Relaxed crystal structures

Zn2P2S6 (P-1), relaxed in r2SCAN+rVV10:
{"group": "P-1", "cell": {"a": 5.964, "b": 6.075, "c": 7.211, "alpha": 99.44, "beta": 104.28, "gamma": 118.54}, "sites": [["Zn", "2i", 0.3369, 0.7439, 0.1216], ["P", "2i", 0.0379, 0.0666, 0.1654], ["S", "2i", 0.4146, 0.146, 0.31], ["S", "2i", 0.7476, 0.769, 0.2253], ["S", "2i", 0.0045, 0.3922, 0.2094]]}

Zn2P2S6 (C2), relaxed in r2SCAN+rVV10:
{"group": "C2", "cell": {"a": 10.4, "b": 6.007, "c": 7.365, "beta": 110.2}, "sites": [["Zn", "4c", 0.8143, 0.4776, 0.1387], ["P", "4c", 0.0105, 0.0095, 0.1634], ["S", "4c", 0.028, 0.3294, 0.2536], ["S", "4c", 0.8298, 0.8731, 0.178], ["S", "4c", 0.1792, 0.8409, 0.3138]]}

Zn2P2S6 (P-1), relaxed in r2SCAN:
{"group": "P-1", "cell": {"a": 6.044, "b": 6.549, "c": 6.978, "alpha": 65.51, "beta": 113.16, "gamma": 113.77}, "sites": [["Zn", "2i", 0.2492, 0.7235, 0.9089], ["P", "2i", 0.8626, 0.8317, 0.0619], ["S", "2i", 0.0796, 0.601, 0.218], ["S", "2i", 0.5898, 0.762, 0.7947], ["S", "2i", 0.7565, 0.8817, 0.2739]]}

Zn2P2Se6 (P-1), relaxed in r2SCAN+rVV10:
{"group": "P-1", "cell": {"a": 6.266, "b": 6.385, "c": 7.458, "alpha": 99.55, "beta": 103.66, "gamma": 118.35}, "sites": [["Zn", "2i", 0.334, 0.7363, 0.111], ["P", "2i", 0.0374, 0.0624, 0.1614], ["Se", "2i", 0.4222, 0.1417, 0.3069], ["Se", "2i", 0.744, 0.7587, 0.2289], ["Se", "2i", 0.0073, 0.3994, 0.2168]]}

HgNO3 (P-1), relaxed in r2SCAN+rVV10:
{"group": "P-1", "cell": {"a": 5.057, "b": 5.196, "c": 6.786, "alpha": 84.66, "beta": 89.16, "gamma": 120.4}, "sites": [["Hg", "2i", 0.1641, -0.0142, 0.1373], ["N", "2i", 0.7431, 0.2307, 0.3126], ["O", "2i", 0.5275, -0.0434, 0.2985], ["O", "2i", 0.9904, 0.2742, 0.37], ["O", "2i", 0.6918, 0.4365, 0.2614]]}
